Relaxed crystal structures

La2RhSiP (P4/nmm), relaxed in r2SCAN:
{"group": "P4/nmm", "origin": 1, "cell": {"a": 4.184, "c": 13.9}, "sites": [["Rh", "2a", 0, 0, 0], ["Si", "2c", 0, 0.5, 0.0918], ["La", "2c", 0, 0.5, 0.8269], ["La", "2c", 0, 0.5, 0.3961], ["P", "2c", 0, 0.5, 0.6109]]}

La9Rh2Si2P7 (I4/mmm), relaxed in r2SCAN:
{"group": "I4/mmm", "cell": {"a": 4.239, "c": 58.183}, "sites": [["Rh", "4d", 0, 0.5, 0.25], ["Si", "4e", 0, 0, 0.2717], ["La", "2a", 0, 0, 0], ["La", "4e", 0, 0, 0.1038], ["La", "4e", 0, 0, 0.2092], ["La", "4e", 0, 0, 0.3449], ["La", "4e", 0, 0, 0.4482], ["P", "2b", 0, 0, 0.5], ["P", "4e", 0, 0, 0.0526], ["P", "4e", 0, 0, 0.1578], ["P", "4e", 0, 0, 0.3947]]}

La2Rh2Te (P63/mmc), relaxed in r2SCAN:
{"group": "P6_3/mmc", "cell": {"a": 4.383, "c": 16.36}, "sites": [["Te", "2a", 0, 0, 0], ["La", "4f", "1/3", "2/3", 0.1351], ["Rh", "2b", 0, 0, 0.25], ["Rh", "2d", "1/3", "2/3", 0.75]]}

La2Rh2Bi (P63/mmc), relaxed in r2SCAN:
{"group": "P6_3/mmc", "cell": {"a": 4.358, "c": 16.781}, "sites": [["Bi", "2a", 0, 0, 0], ["La", "4f", "1/3", "2/3", 0.1331], ["Rh", "2b", 0, 0, 0.25], ["Rh", "2d", "1/3", "2/3", 0.75]]}

La9Rh2Te8 (R-3m), relaxed in r2SCAN:
{"group": "R-3m", "cell": {"a": 4.469, "c": 106.366}, "sites": [["La", "3a", 0, 0, 0], ["La", "6c", 0, 0, 0.3699], ["La", "6c", 0, 0, 0.2598], ["La", "6c", 0, 0, 0.1096], ["La", "6c", 0, 0, 0.4826], ["Te", "6c", 0, 0, 0.315], ["Te", "6c", 0, 0, 0.055], ["Te", "6c", 0, 0, 0.4249], ["Te", "6c", 0, 0, 0.2051], ["Rh", "6c", 0, 0, 0.1664]]}

LaTe (P63/mmc), relaxed in r2SCAN:
{"group": "P6_3/mmc", "cell": {"a": 4.495, "c": 8.012}, "sites": [["La", "2a", 0, 0, 0], ["Te", "2c", "1/3", "2/3", 0.25]]}

La5RhTe4 (R-3m), relaxed in r2SCAN:
{"group": "R-3m", "cell": {"a": 4.438, "c": 116.646}, "sites": [["La", "6c", 0, 0, 0.3203], ["La", "6c", 0, 0, 0.3806], ["La", "6c", 0, 0, 0.081], ["La", "6c", 0, 0, 0.2189], ["La", "6c", 0, 0, 0.4841], ["Te", "6c", 0, 0, 0.0302], ["Te", "6c", 0, 0, 0.2693], ["Te", "6c", 0, 0, 0.4311], ["Te", "6c", 0, 0, 0.1315], ["Rh", "6c", 0, 0, 0.1669]]}

LaRh (P63/mmc), relaxed in r2SCAN:
{"group": "P6_3/mmc", "cell": {"a": 4.339, "c": 14.667}, "sites": [["La", "4f", "1/3", "2/3", 0.1248], ["Rh", "2b", 0, 0, 0.25], ["Rh", "2d", "1/3", "2/3", 0.75]]}

BaLaRh (P-3m1), relaxed in PBE:
{"group": "P-3m1", "cell": {"a": 4.376, "c": 14.591}, "sites": [["Rh", "2d", "1/3", "2/3", 0.0015], ["La", "2c", 0, 0, 0.1255], ["Ba", "2d", "1/3", "2/3", 0.3722]]}

SrLaRh (P-3m1), relaxed in PBE:
{"group": "P-3m1", "cell": {"a": 4.349, "c": 14.122}, "sites": [["Rh", "2d", "1/3", "2/3", 0.0015], ["La", "2c", 0, 0, 0.1305], ["Sr", "2d", "1/3", "2/3", 0.3769]]}

Sr8LaRh (R-3m), relaxed in r2SCAN:
{"group": "R-3m", "cell": {"a": 4.326, "c": 191.898}, "sites": [["Sr", "6c", 0, 0, 0.324], ["Sr", "6c", 0, 0, 0.0279], ["Sr", "6c", 0, 0, 0.3797], ["Sr", "6c", 0, 0, 0.2686], ["Sr", "6c", 0, 0, 0.0831], ["Sr", "6c", 0, 0, 0.4348], ["Sr", "6c", 0, 0, 0.2134], ["Sr", "6c", 0, 0, 0.1385], ["La", "6c", 0, 0, 0.4904], ["Rh", "6c", 0, 0, 0.1666]]}

Sr8LaRh (R-3m), relaxed in PBE:
{"group": "R-3m", "cell": {"a": 4.308, "c": 188.343}, "sites": [["Sr", "6c", 0, 0, 0.3241], ["Sr", "6c", 0, 0, 0.0276], ["Sr", "6c", 0, 0, 0.3794], ["Sr", "6c", 0, 0, 0.2688], ["Sr", "6c", 0, 0, 0.0829], ["Sr", "6c", 0, 0, 0.4347], ["Sr", "6c", 0, 0, 0.2135], ["Sr", "6c", 0, 0, 0.1383], ["La", "6c", 0, 0, 0.4901], ["Rh", "6c", 0, 0, 0.1666]]}
